Relaxed point defects in CuMg2GaTe4 (I-42m)

Each is one defect in a periodic cell, named by the atoms that it adds and removes. Nearby atoms may have rearranged, and its site needn't be the most stable one. Unless it was free, the lattice is the bulk crystal's, which may come from another functional.

Cu in place of one Te atom (Cu7Ga6Mg12Te23, charge +3), relaxed in r2SCAN:
48
Lattice="3.1126 -9.3377 -6.2941 3.1126 9.3377 -6.2941 9.3377 -3.1126 6.2941" pbc="T T T"
Mg 6.284 -3.022 -9.653
Mg 9.634 -0.404 -8.973
Mg 5.852 3.394 -8.904
Te 4.823 -4.623 -7.795
Te 7.692 -1.713 -7.68
Te 4.609 1.37 -7.719
Ga 6.802 -5.87 -6.632
Cu 3.148 3.058 -6.365
Cu 3.168 -3.162 -6.25
Cu 9.352 -3.204 -6.314
Ga 6.217 -0.075 -6.205
Cu 9.335 3.09 -6.206
Ga 6.244 6.227 -6.2
Ga 12.324 -0.021 -6.132
Te 13.899 -4.693 -4.871
Te 4.654 4.593 -4.881
Te 10.793 -1.651 -4.806
Te 4.644 -1.638 -4.77
Te 7.813 1.501 -4.846
Te 7.919 -4.663 -4.689
Mg 3.15 0.036 -3.151
Mg 6.325 3.133 -3.218
Mg 9.446 -6.367 -3.093
Mg 12.352 -3.204 -3.144
Mg 6.225 -3.115 -3.091
Mg 9.328 -0.02 -3.108
Te 4.849 1.497 -1.469
Te 10.961 1.514 -1.486
Te 7.822 4.7 -1.496
Te 10.923 -10.815 -1.368
Te 7.779 -7.746 -1.358
Te 10.925 -4.784 -1.393
Te 7.814 -1.598 -1.429
Te 1.64 -1.474 -1.385
Te 4.74 -4.666 -1.344
Cu 12.031 -8.663 -0.536
Cu 12.093 5.858 -0.342
Ga 9.328 3.037 -0.075
Ga 9.372 -3.162 0.017
Cu 6.343 -0.053 0.024
Te 10.974 -1.583 1.414
Te 7.828 1.485 1.445
Te 7.772 -4.68 1.469
Te 4.681 -1.45 1.462
Te 10.874 -7.781 1.58
Mg 6.257 -3.068 3.091
Mg 9.457 -0.036 3.052
Mg 9.305 -6.056 3.265

Cu in place of one Te atom (Cu7Ga6Mg12Te23, charge -1), relaxed in r2SCAN:
48
Lattice="3.1126 -9.3377 -6.2941 3.1126 9.3377 -6.2941 9.3377 -3.1126 6.2941" pbc="T T T"
Mg 8.907 0.198 -9.574
Mg 6.421 2.652 -9.58
Mg 6.259 -3.076 -9.435
Te 4.685 -4.548 -7.786
Te 7.819 -1.566 -7.71
Te 4.648 1.558 -7.707
Cu 3.11 -3.134 -6.272
Cu 9.378 -3.111 -6.275
Ga 6.209 -0.034 -6.264
Cu 3.107 3.128 -6.282
Ga 6.079 -6.375 -6.204
Cu 4.586 -7.887 -5.2
Te 7.808 -4.646 -4.878
Te 7.84 1.571 -4.885
Te 4.668 4.679 -4.859
Te 13.946 -4.689 -4.795
Te 4.646 -1.594 -4.8
Te 10.897 -1.556 -4.825
Mg 9.299 -6.185 -3.164
Mg 6.269 -3.164 -3.152
Mg 6.292 3.136 -3.199
Mg 12.418 -3.112 -3.087
Mg 9.327 0.004 -3.138
Mg 3.207 0.081 -3.119
Te 7.738 -7.812 -1.536
Te 4.642 -4.75 -1.536
Te 4.804 1.6 -1.516
Te 10.923 1.565 -1.465
Te 7.805 4.734 -1.482
Te 11.008 -10.849 -1.38
Te 10.887 -4.711 -1.404
Te 7.756 -1.546 -1.428
Te 1.581 -1.43 -1.382
Cu 6.261 -6.214 -0.077
Ga 9.35 -9.279 0.034
Ga 3.161 -3.11 -0.004
Ga 9.338 -3.105 0.021
Cu 6.196 -0.004 -0.011
Ga 9.294 3.094 -0.007
Cu 12.314 6.106 0.038
Te 11.033 -7.858 1.545
Te 7.759 -4.681 1.479
Te 10.914 -1.524 1.481
Te 4.584 -1.426 1.498
Te 7.728 1.526 1.454
Mg 9.423 -6.197 3.172
Mg 6.254 -2.999 3.159
Mg 9.399 0.106 3.165

Cu in place of one Te atom (Cu7Ga6Mg12Te23, charge -3), loosely relaxed in r2SCAN:
48
Lattice="3.1126 -9.3377 -6.2941 3.1126 9.3377 -6.2941 9.3377 -3.1126 6.2941" pbc="T T T"
Cu 6.173 -0.029 -12.004
Mg 6.397 2.554 -9.78
Mg 6.269 -3.159 -9.429
Te 7.809 -1.52 -7.788
Te 4.647 1.54 -7.758
Te 4.693 -4.576 -7.72
Cu 9.479 -2.964 -6.359
Ga 6.209 -0.026 -6.281
Cu 3.125 3.131 -6.306
Cu 3.132 -3.125 -6.193
Ga 6.248 -6.252 -6.08
Cu 4.667 -7.762 -5.406
Te 7.947 -4.494 -4.932
Te 4.677 4.677 -4.884
Te 10.972 -1.477 -4.846
Te 7.824 1.552 -4.848
Te 13.87 -4.765 -4.695
Te 4.65 -1.553 -4.749
Mg 5.699 -9.125 -3.52
Mg 9.213 -6.196 -3.17
Mg 6.241 -3.248 -3.156
Mg 9.334 -0.065 -3.152
Mg 6.244 3.146 -3.208
Mg 12.32 -3.11 -3.084
Mg 3.111 0.081 -3.037
Te 7.458 -7.726 -1.726
Te 4.695 -4.995 -1.686
Te 4.81 1.587 -1.476
Te 10.891 1.556 -1.467
Te 7.824 4.716 -1.497
Te 10.853 -4.759 -1.378
Te 7.723 -1.584 -1.421
Te 11.172 -11.03 -1.296
Te 1.408 -1.28 -1.285
Ga 9.413 -9.142 -0.244
Ga 3.22 -3.099 -0.249
Cu 6.236 -6.225 -0.023
Ga 9.308 -3.142 0.043
Ga 9.268 3.062 0.024
Cu 6.188 -0.036 0.054
Te 10.921 -1.529 1.446
Te 7.733 -4.717 1.491
Te 7.732 1.485 1.526
Te 11.042 -7.792 1.634
Te 4.609 -1.469 1.559
Mg 9.451 -6.15 3.235
Mg 6.319 -2.964 3.207
Mg 9.412 0.002 3.251

Cu in place of one Te atom (Cu7Ga6Mg12Te23, charge +2, atomic moments summing to 0.5 μB), relaxed in r2SCAN:
48
Lattice="3.1126 -9.3377 -6.2941 3.1126 9.3377 -6.2941 9.3377 -3.1126 6.2941" pbc="T T T"
Mg 6.21 -3.122 -9.565
Mg 9.648 -0.371 -8.992
Mg 5.945 3.368 -8.956
Te 4.816 -4.717 -7.721
Te 7.694 -1.683 -7.721
Te 4.628 1.406 -7.723
Cu 9.378 -3.143 -6.357
Cu 3.197 -3.171 -6.288
Cu 3.143 3.063 -6.344
Ga 6.232 -0.069 -6.21
Ga 12.405 0.016 -6.164
Cu 9.354 3.096 -6.218
Ga 6.239 6.235 -6.205
Ga 6.348 -6.372 -6.127
Te 13.927 -4.711 -4.858
Te 4.655 4.609 -4.874
Te 7.926 -4.653 -4.801
Te 4.681 -1.656 -4.786
Te 10.842 -1.611 -4.844
Te 7.805 1.537 -4.842
Mg 12.38 -3.182 -3.16
Mg 6.263 3.123 -3.164
Mg 9.422 -6.255 -3.147
Mg 6.329 -3.145 -3.135
Mg 3.23 0.026 -3.134
Mg 9.339 -0.008 -3.136
Mg 12.388 3.281 -3.017
Te 4.807 1.523 -1.458
Te 10.942 1.516 -1.47
Te 7.826 4.708 -1.515
Te 10.942 -10.849 -1.428
Te 7.821 -7.72 -1.376
Te 10.955 -4.761 -1.402
Te 4.768 -4.637 -1.357
Te 7.837 -1.576 -1.432
Te 1.644 -1.48 -1.409
Cu 11.892 -8.625 -0.576
Cu 12.109 5.85 -0.339
Ga 9.307 3.05 -0.062
Ga 9.408 -3.136 -0.004
Cu 6.318 -0.015 -0.041
Te 10.998 -1.592 1.443
Te 4.685 -1.434 1.443
Te 7.803 1.493 1.442
Te 7.794 -4.657 1.454
Te 10.904 -7.726 1.613
Mg 9.486 0.014 3.05
Mg 6.239 -3.068 3.061

Cu in place of one Te atom (Cu7Ga6Mg12Te23, charge -2, atomic moments summing to 0.5 μB), loosely relaxed in r2SCAN:
48
Lattice="3.1126 -9.3377 -6.2941 3.1126 9.3377 -6.2941 9.3377 -3.1126 6.2941" pbc="T T T"
Cu 6.17 0.002 -12.128
Mg 6.377 2.562 -9.744
Mg 6.244 -3.132 -9.424
Te 7.81 -1.528 -7.779
Te 4.708 -4.592 -7.716
Te 4.645 1.547 -7.744
Cu 9.445 -3.002 -6.349
Ga 6.209 -0.027 -6.283
Cu 3.137 -3.129 -6.223
Ga 6.261 -6.276 -6.084
Cu 4.683 -7.764 -5.336
Te 7.934 -4.517 -4.888
Te 7.835 1.567 -4.887
Te 4.663 4.666 -4.865
Te 4.656 -1.564 -4.769
Te 10.936 -1.503 -4.838
Te 13.898 -4.737 -4.743
Mg 5.733 -9.13 -3.457
Mg 9.269 -6.198 -3.158
Mg 6.274 3.133 -3.209
Mg 6.246 -3.208 -3.145
Mg 12.367 -3.12 -3.088
Mg 9.321 -0.017 -3.149
Mg 3.144 0.064 -3.053
Te 7.621 -7.807 -1.633
Te 4.616 -4.871 -1.641
Te 4.814 1.589 -1.491
Te 10.904 1.557 -1.467
Te 7.815 4.721 -1.494
Te 10.879 -4.74 -1.384
Te 7.748 -1.567 -1.428
Te 11.051 -10.942 -1.325
Te 1.466 -1.37 -1.317
Ga 9.369 -9.217 -0.081
Cu 6.232 -6.221 -0.112
Ga 3.164 -3.122 -0.114
Ga 9.325 -3.127 0.033
Cu 6.201 -0.029 0.021
Cu 12.449 0.007 -0.002
Ga 9.276 3.07 0.013
Te 7.726 -4.704 1.459
Te 4.589 -1.462 1.506
Te 10.917 -1.532 1.474
Te 7.734 1.492 1.501
Te 11.017 -7.823 1.571
Mg 9.417 -6.165 3.196
Mg 6.28 -2.984 3.173
Mg 9.4 0.041 3.235

Cu in place of one Mg atom (Cu7Ga6Mg11Te24, charge -1), relaxed in r2SCAN:
48
Lattice="3.1126 -9.3377 -6.2941 3.1126 9.3377 -6.2941 9.3377 -3.1126 6.2941" pbc="T T T"
Mg 6.239 -3.123 -9.439
Te 4.747 1.667 -7.863
Te 7.797 -1.559 -7.753
Te 4.653 -4.655 -7.739
Ga 6.186 0.05 -6.352
Cu 3.158 3.079 -6.351
Cu 9.341 -3.107 -6.3
Cu 3.154 -9.292 -6.238
Ga 6.17 -6.256 -6.233
Te 4.652 -1.559 -4.859
Te 7.791 1.576 -4.852
Te 4.656 4.645 -4.859
Te 7.794 -4.65 -4.843
Te 14.028 -4.652 -4.832
Te 10.891 -1.576 -4.842
Te 4.565 -7.707 -4.722
Mg 6.206 -9.311 -3.173
Mg 9.329 -0.007 -3.162
Cu 3.119 -6.226 -3.146
Mg 9.331 -6.217 -3.139
Mg 6.179 -3.147 -3.145
Mg 12.481 -3.082 -3.115
Mg 3.106 -0.014 -3.146
Mg 6.208 3.099 -3.149
Te 4.595 -4.777 -1.57
Te 7.754 -1.559 -1.466
Te 10.909 1.538 -1.466
Te 7.769 4.677 -1.463
Te 10.919 -10.907 -1.442
Te 7.78 -7.773 -1.443
Te 10.924 -4.694 -1.438
Te 1.531 -1.535 -1.438
Te 4.656 1.539 -1.435
Cu 6.184 -6.194 -0.056
Ga 3.149 -3.162 -0.067
Ga 9.333 -3.124 -0.002
Cu 6.224 -0.006 -0.001
Ga 9.35 3.112 0.001
Ga 9.394 -9.294 0.055
Cu 12.417 -6.27 0.059
Te 7.752 -4.699 1.441
Te 4.675 -1.554 1.443
Te 10.922 -1.542 1.431
Te 7.766 1.539 1.455
Te 11.008 -7.857 1.576
Mg 9.375 -6.247 3.121
Mg 6.233 -3.101 3.148
Mg 9.35 -0.008 3.148

Cu in place of one Ga atom (Cu7Ga5Mg12Te24, charge -2), relaxed in r2SCAN:
48
Lattice="3.1126 -9.3377 -6.2941 3.1126 9.3377 -6.2941 9.3377 -3.1126 6.2941" pbc="T T T"
Cu 6.213 -0.009 -12.561
Mg 6.318 -3.084 -9.403
Mg 9.293 -0.077 -9.406
Mg 6.146 3.079 -9.397
Te 4.658 -4.643 -7.759
Te 7.771 -1.547 -7.724
Te 4.684 1.545 -7.721
Ga 6.215 -6.229 -6.291
Cu 3.131 -3.078 -6.259
Cu 9.297 -3.104 -6.345
Cu 6.226 -0.006 -6.295
Ga 12.414 -0.007 -6.274
Cu 3.146 3.086 -6.341
Ga 6.232 6.189 -6.293
Cu 9.321 3.077 -6.237
Te 4.679 -1.547 -4.867
Te 7.767 1.534 -4.867
Te 4.645 -7.796 -4.82
Te 7.786 -4.653 -4.833
Te 14.017 -4.664 -4.799
Te 10.843 -1.592 -4.846
Te 4.66 4.626 -4.839
Mg 6.14 -3.083 -3.183
Mg 3.154 -0.08 -3.182
Mg 9.306 0.069 -3.195
Mg 6.3 3.063 -3.19
Mg 9.329 -6.219 -3.139
Mg 12.487 -3.022 -3.109
Mg 12.456 3.101 -3.148
Mg 9.331 6.21 -3.149
Te 7.754 -7.774 -1.467
Te 10.917 -4.672 -1.467
Te 7.776 -1.545 -1.487
Te 4.674 1.547 -1.471
Te 10.897 -10.913 -1.45
Te 4.689 -4.714 -1.449
Te 1.536 -1.549 -1.435
Te 10.913 1.538 -1.441
Te 7.765 4.679 -1.442
Ga 9.353 -3.091 -0.006
Cu 6.235 0.001 -0.026
Ga 9.357 3.126 -0.005
Te 10.907 -7.767 1.431
Te 7.781 -4.679 1.445
Te 4.696 -1.542 1.439
Te 10.93 -1.537 1.468
Te 7.769 1.541 1.453
Mg 9.348 -0.005 3.152

Cu in place of one Ga atom (Cu7Ga5Mg12Te24, charge -1, atomic moments summing to 0.8 μB), relaxed in r2SCAN:
48
Lattice="3.1126 -9.3377 -6.2941 3.1126 9.3377 -6.2941 9.3377 -3.1126 6.2941" pbc="T T T"
Cu 6.22 -0.005 -12.57
Mg 6.275 -3.098 -9.411
Mg 9.32 -0.042 -9.432
Mg 6.18 3.088 -9.415
Te 4.65 -4.648 -7.75
Te 7.759 -1.517 -7.74
Te 4.692 1.519 -7.744
Ga 6.216 -6.23 -6.296
Cu 3.12 -3.084 -6.262
Cu 9.292 -3.086 -6.338
Cu 6.221 0.003 -6.256
Ga 12.432 -0.002 -6.289
Cu 3.154 3.072 -6.324
Cu 9.335 3.081 -6.254
Ga 6.232 6.196 -6.296
Te 4.664 -1.553 -4.87
Te 10.848 -1.577 -4.853
Te 7.8 1.534 -4.868
Te 4.649 -7.797 -4.831
Te 14.021 -4.656 -4.813
Te 7.774 -4.638 -4.841
Te 4.668 4.622 -4.831
Mg 6.145 -3.077 -3.167
Mg 3.141 -0.077 -3.163
Mg 9.315 0.052 -3.166
Mg 6.288 3.046 -3.174
Mg 9.328 -6.21 -3.148
Mg 12.456 -3.058 -3.128
Te 10.903 -10.916 -1.451
Te 7.764 -7.769 -1.47
Te 10.906 -4.676 -1.461
Te 7.768 -1.541 -1.475
Te 4.671 1.537 -1.463
Te 4.688 -4.711 -1.445
Te 1.534 -1.555 -1.433
Te 10.928 1.535 -1.437
Te 7.757 4.685 -1.447
Ga 9.342 -3.096 -0.007
Cu 6.231 0 -0.019
Ga 9.352 3.12 0.018
Te 10.909 -7.774 1.439
Te 7.778 -4.682 1.449
Te 4.694 -1.547 1.441
Te 10.93 -1.545 1.465
Te 7.763 1.54 1.454
Mg 9.351 -6.232 3.14
Mg 6.225 -3.12 3.141
Mg 9.345 -0.006 3.152

Mg in place of one Te atom (Cu6Ga6Mg13Te23, charge +2), relaxed in r2SCAN:
48
Lattice="3.1126 -9.3377 -6.2941 3.1126 9.3377 -6.2941 9.3377 -3.1126 6.2941" pbc="T T T"
Mg 6.206 -3.084 -9.566
Mg 9.604 -0.334 -9.047
Mg 5.876 3.451 -8.854
Te 4.728 -4.635 -7.824
Te 7.687 -1.647 -7.712
Te 4.597 1.43 -7.716
Cu 3.207 -3.125 -6.352
Cu 9.297 -3.174 -6.327
Ga 6.217 -0.035 -6.204
Ga 12.334 -0.01 -6.224
Cu 9.325 3.114 -6.222
Ga 6.249 6.279 -6.193
Mg 3.571 -6.594 -6.11
Ga 6.186 -6.501 -5.984
Te 13.96 -4.636 -4.891
Te 10.79 -1.6 -4.851
Te 4.655 4.651 -4.879
Te 7.805 -4.699 -4.831
Te 4.647 -1.616 -4.798
Te 7.764 1.588 -4.824
Mg 9.386 -6.199 -3.169
Mg 6.305 -3.108 -3.164
Mg 12.374 -3.148 -3.185
Mg 9.315 0.034 -3.138
Mg 3.209 0.076 -3.149
Mg 6.191 3.134 -3.117
Te 10.906 -10.785 -1.515
Te 10.95 1.553 -1.493
Te 7.786 4.733 -1.504
Te 7.788 -7.698 -1.407
Te 10.941 -4.723 -1.434
Te 4.766 -4.585 -1.355
Te 1.641 -1.467 -1.435
Te 7.811 -1.55 -1.446
Te 4.71 1.566 -1.408
Cu 12.122 5.953 -0.389
Cu 6.275 0.012 -0.069
Ga 9.321 3.113 -0.085
Ga 9.408 -3.096 -0.031
Cu 12.467 -0.01 -0.044
Te 11.026 -7.86 1.446
Te 7.87 -4.719 1.424
Te 10.955 -1.537 1.444
Te 7.753 1.578 1.373
Te 4.739 -1.449 1.468
Mg 6.26 -3.197 3.036
Mg 9.419 0.142 2.986
Mg 9.395 -6.149 3.211

Mg in place of one Te atom (Cu6Ga6Mg13Te23, charge +4), loosely relaxed in r2SCAN:
48
Lattice="3.1126 -9.3377 -6.2941 3.1126 9.3377 -6.2941 9.3377 -3.1126 6.2941" pbc="T T T"
Mg 6.061 -3.167 -9.552
Mg 9.717 -0.513 -8.784
Mg 5.832 3.395 -8.838
Te 7.577 -1.707 -7.75
Te 4.618 -4.803 -7.634
Te 4.518 1.418 -7.619
Ga 6.912 -5.492 -6.588
Cu 9.321 -3.09 -6.4
Cu 3.105 -3.128 -6.259
Ga 6.229 -0.028 -6.225
Cu 3.087 3.1 -6.23
Ga 12.463 0.099 -6.063
Cu 9.329 3.09 -6.135
Ga 6.29 6.223 -6.035
Te 13.928 -4.651 -4.905
Te 10.856 -1.582 -4.881
Te 4.751 -1.731 -4.848
Te 7.791 1.498 -4.791
Te 4.614 4.626 -4.79
Te 8.005 -4.443 -4.573
Mg 3.256 -0.166 -3.319
Mg 12.364 -3.147 -3.173
Mg 6.208 3.044 -3.178
Mg 9.37 -0.034 -3.108
Mg 12.474 3.144 -3.06
Mg 9.385 -6.279 -3.002
Mg 6.206 -3.066 -2.942
Mg 1.494 1.537 -1.5
Te 7.719 4.702 -1.544
Te 10.934 -10.759 -1.425
Te 10.927 -4.69 -1.363
Te 1.689 -1.486 -1.372
Te 10.929 1.527 -1.42
Te 7.794 -7.734 -1.289
Te 7.826 -1.523 -1.341
Te 4.541 1.561 -1.32
Te 4.713 -4.655 -1.247
Cu 12.124 5.92 -0.416
Ga 9.305 3.147 -0.122
Cu 6.232 -0.001 0.014
Ga 9.33 -3.158 0.094
Te 7.648 1.693 1.338
Te 7.792 -4.717 1.536
Te 11.027 -7.755 1.588
Te 10.907 -1.549 1.624
Te 4.713 -1.426 1.555
Mg 9.123 0.124 2.894
Mg 6.281 -3.111 3.147

Mg in place of one Te atom (Cu6Ga6Mg13Te23, charge -2), loosely relaxed in r2SCAN:
48
Lattice="3.1126 -9.3377 -6.2941 3.1126 9.3377 -6.2941 9.3377 -3.1126 6.2941" pbc="T T T"
Cu 6.328 -0.052 -12.259
Mg 6.202 -3.19 -9.36
Mg 6.771 2.829 -9.107
Te 7.81 -1.494 -7.898
Te 4.614 -4.747 -7.756
Te 4.701 1.529 -7.739
Cu 9.521 -2.867 -6.427
Ga 6.25 -0.076 -6.301
Cu 3.159 3.095 -6.291
Cu 9.298 3.081 -6.295
Cu 3.156 -3.196 -6.214
Mg 3.672 -6.855 -5.926
Ga 6.335 -6.344 -5.74
Te 8.002 -4.357 -4.923
Te 11.024 -1.42 -4.889
Te 13.981 -4.722 -4.759
Te 4.68 -1.592 -4.8
Te 7.811 1.518 -4.815
Te 4.668 4.655 -4.813
Mg 5.209 -9.081 -4.04
Mg 9.075 -6.183 -3.151
Mg 12.361 -3.098 -3.156
Mg 9.388 -0.092 -3.156
Mg 6.329 -3.106 -3.129
Mg 3.203 0.034 -3.063
Mg 6.241 3.079 -3.119
Te 6.827 -7.517 -2.207
Te 7.827 4.7 -1.494
Te 11.002 -11.043 -1.443
Te 10.9 -4.831 -1.432
Te 1.518 -1.47 -1.379
Te 10.919 1.515 -1.437
Te 4.748 1.557 -1.377
Te 4.742 -4.498 -1.291
Te 7.823 -1.562 -1.347
Ga 9.256 -8.822 -0.36
Ga 9.4 -3.215 0.02
Ga 9.309 3.08 0.04
Ga 3.114 -3.003 0.073
Cu 6.198 -0.065 0.066
Te 7.873 -4.871 1.466
Te 10.964 -1.589 1.46
Te 7.674 1.547 1.52
Te 4.528 -1.396 1.595
Te 11.348 -7.992 1.73
Mg 6.28 -3.136 3.058
Mg 9.305 -0.054 3.105
Mg 9.549 -6.373 3.205

Mg in place of one Te atom (Cu6Ga6Mg13Te23, charge +3, atomic moments summing to 0.7 μB), loosely relaxed in r2SCAN:
48
Lattice="3.1126 -9.3377 -6.2941 3.1126 9.3377 -6.2941 9.3377 -3.1126 6.2941" pbc="T T T"
Mg 5.996 -3.223 -9.528
Mg 9.734 -0.523 -8.771
Mg 5.851 3.373 -8.847
Te 7.541 -1.675 -7.773
Te 4.6 -4.811 -7.632
Te 4.504 1.417 -7.615
Ga 7.403 -4.992 -7.084
Cu 9.253 -3.137 -6.398
Ga 6.197 -0.036 -6.188
Ga 12.468 0.071 -6.072
Cu 9.321 3.071 -6.147
Ga 6.246 6.217 -6.058
Te 13.919 -4.657 -4.9
Te 10.832 -1.605 -4.901
Te 4.721 -1.752 -4.846
Te 7.777 1.5 -4.776
Te 4.592 4.613 -4.787
Te 7.939 -4.503 -4.546
Mg 3.342 -0.112 -3.268
Mg 12.335 -3.165 -3.162
Mg 9.352 -0.063 -3.099
Mg 6.133 2.985 -3.132
Mg 9.38 -6.244 -3.032
Mg 6.234 -3.076 -2.965
Mg 12.462 3.131 -3.041
Te 7.716 4.681 -1.549
Te 10.945 -10.751 -1.436
Te 1.677 -1.483 -1.386
Te 10.912 1.51 -1.405
Mg 1.608 1.631 -1.393
Te 7.81 -7.738 -1.295
Te 10.924 -4.704 -1.334
Te 7.814 -1.533 -1.315
Te 4.52 1.514 -1.306
Te 4.709 -4.654 -1.249
Cu 12.123 5.93 -0.416
Ga 9.274 3.119 -0.087
Cu 12.435 -6.279 0.027
Cu 6.181 -0.03 0.001
Ga 9.332 -3.159 0.111
Cu 12.383 -0.05 0.104
Te 7.624 1.646 1.344
Te 7.783 -4.737 1.541
Te 11.014 -7.769 1.603
Te 4.69 -1.463 1.562
Te 10.886 -1.572 1.664
Mg 9.205 0.229 2.964
Mg 6.292 -3.111 3.155

Mg in place of one Te atom (Cu6Ga6Mg13Te23, charge -1, atomic moments summing to 0.5 μB), loosely relaxed in r2SCAN:
48
Lattice="3.1126 -9.3377 -6.2941 3.1126 9.3377 -6.2941 9.3377 -3.1126 6.2941" pbc="T T T"
Cu 6.245 -0.123 -12.431
Mg 6.213 -3.181 -9.389
Te 7.799 -1.48 -7.924
Te 4.629 -4.748 -7.761
Te 4.734 1.55 -7.779
Cu 9.415 -2.952 -6.433
Ga 6.249 -0.058 -6.315
Cu 3.183 3.093 -6.326
Cu 9.321 3.076 -6.253
Cu 3.16 -3.21 -6.208
Mg 3.55 -6.821 -5.92
Ga 6.255 -6.379 -5.94
Te 7.874 -4.457 -4.958
Te 10.918 -1.504 -4.884
Te 13.979 -4.702 -4.754
Te 4.683 -1.584 -4.826
Te 7.801 1.522 -4.81
Te 4.674 4.658 -4.828
Mg 5.331 -9.061 -3.978
Mg 9.081 -6.183 -3.157
Mg 6.323 -3.064 -3.131
Mg 12.346 -3.095 -3.142
Mg 9.376 -0.073 -3.141
Mg 3.223 0.049 -3.103
Mg 6.235 3.088 -3.129
Mg 3.698 -6.399 -2.741
Te 6.892 -7.532 -2.123
Te 7.81 4.69 -1.485
Te 10.99 -11.025 -1.447
Te 10.901 -4.842 -1.432
Te 1.597 -1.455 -1.364
Te 4.757 1.543 -1.368
Te 10.932 1.528 -1.438
Te 7.83 -1.55 -1.337
Te 4.818 -4.45 -1.228
Ga 9.157 -8.865 -0.283
Ga 9.41 -3.215 0.016
Ga 9.319 3.087 0.023
Ga 3.152 -2.999 0.119
Cu 6.221 -0.056 0.104
Te 10.988 -1.582 1.431
Te 7.91 -4.869 1.49
Te 7.71 1.568 1.527
Te 4.568 -1.39 1.635
Te 11.355 -7.981 1.764
Mg 6.282 -3.181 3.067
Mg 9.329 -0.072 3.081
Mg 9.561 -6.343 3.244

Mg in place of one Cu atom (Cu5Ga6Mg13Te24, charge +1), relaxed in r2SCAN:
48
Lattice="3.1126 -9.3377 -6.2941 3.1126 9.3377 -6.2941 9.3377 -3.1126 6.2941" pbc="T T T"
Mg 6.255 -3.141 -9.407
Mg 9.374 -0.028 -9.399
Mg 6.194 3.145 -9.393
Te 4.655 -4.657 -7.737
Te 7.795 -1.567 -7.745
Te 4.654 1.566 -7.74
Ga 6.292 -6.166 -6.319
Cu 3.119 -3.1 -6.299
Cu 9.344 -3.098 -6.301
Ga 6.231 0.003 -6.287
Ga 12.402 0.057 -6.259
Cu 9.336 3.109 -6.286
Ga 6.268 6.172 -6.264
Te 4.662 -1.576 -4.854
Te 4.641 4.645 -4.85
Te 4.75 -7.7 -4.757
Te 13.917 -4.749 -4.761
Te 7.826 -4.622 -4.835
Te 10.875 -1.568 -4.848
Te 7.8 1.571 -4.841
Mg 3.149 0.027 -3.192
Mg 6.222 3.103 -3.16
Mg 12.41 3.07 -3.189
Mg 9.299 6.196 -3.187
Mg 9.343 -6.217 -3.146
Mg 6.224 -3.105 -3.148
Mg 12.406 -3.084 -3.104
Mg 9.322 -0.01 -3.149
Te 10.814 -10.814 -1.54
Te 1.628 -1.637 -1.545
Te 7.762 -1.545 -1.452
Te 4.685 1.541 -1.452
Te 10.901 1.525 -1.454
Te 7.75 4.688 -1.462
Te 7.758 -7.738 -1.449
Te 4.707 -4.694 -1.444
Te 10.897 -4.687 -1.438
Ga 9.275 3.061 -0.052
Ga 9.327 -3.113 -0.001
Cu 6.222 -0.011 -0.013
Cu 12.448 -0.009 -0.003
Te 10.925 -7.765 1.441
Te 7.759 -4.686 1.45
Te 4.674 -1.536 1.438
Te 10.906 -1.543 1.445
Te 7.734 1.528 1.438
Mg 9.37 0.039 3.1
Mg 9.337 -3.112 6.292

Ga in place of one Te atom (Cu6Ga7Mg12Te23, charge +3), relaxed in r2SCAN:
48
Lattice="3.1126 -9.3377 -6.2941 3.1126 9.3377 -6.2941 9.3377 -3.1126 6.2941" pbc="T T T"
Mg 6.175 -3.142 -9.522
Mg 9.676 -0.449 -8.87
Mg 5.839 3.459 -8.91
Te 4.6 -4.653 -7.717
Te 7.634 -1.683 -7.679
Te 4.602 1.433 -7.714
Ga 6.621 -5.82 -6.594
Cu 9.335 -3.112 -6.302
Cu 3.137 -3.036 -6.268
Ga 4.434 -7.929 -6.179
Ga 6.219 -0.002 -6.201
Cu 9.36 3.113 -6.201
Ga 12.458 0.025 -6.145
Ga 6.258 6.237 -6.143
Te 13.951 -4.683 -4.855
Te 4.645 -1.572 -4.785
Te 10.851 -1.581 -4.838
Te 7.817 1.552 -4.828
Te 4.632 4.627 -4.849
Te 7.859 -4.6 -4.716
Mg 12.378 -3.151 -3.165
Mg 3.112 0.065 -3.216
Mg 6.259 3.112 -3.19
Mg 9.389 -6.29 -3.108
Mg 6.193 -3.063 -3.081
Mg 9.345 0.001 -3.121
Te 10.903 -10.838 -1.451
Te 10.945 1.561 -1.486
Te 7.746 4.707 -1.478
Te 10.896 -4.703 -1.429
Te 1.639 -1.534 -1.45
Te 7.776 -1.523 -1.434
Te 4.71 1.53 -1.418
Te 7.818 -7.741 -1.34
Te 4.734 -4.633 -1.319
Cu 12.134 5.886 -0.351
Cu 12.477 0.002 -0.068
Ga 9.32 3.098 -0.086
Ga 9.351 -3.09 -0.01
Cu 6.287 0.007 0.027
Te 10.929 -1.505 1.41
Te 7.786 1.569 1.424
Te 11.022 -7.769 1.485
Te 7.801 -4.655 1.451
Te 4.681 -1.424 1.499
Mg 9.346 0.001 3.046
Mg 9.34 -6.198 3.113
Mg 6.231 -3.139 3.107
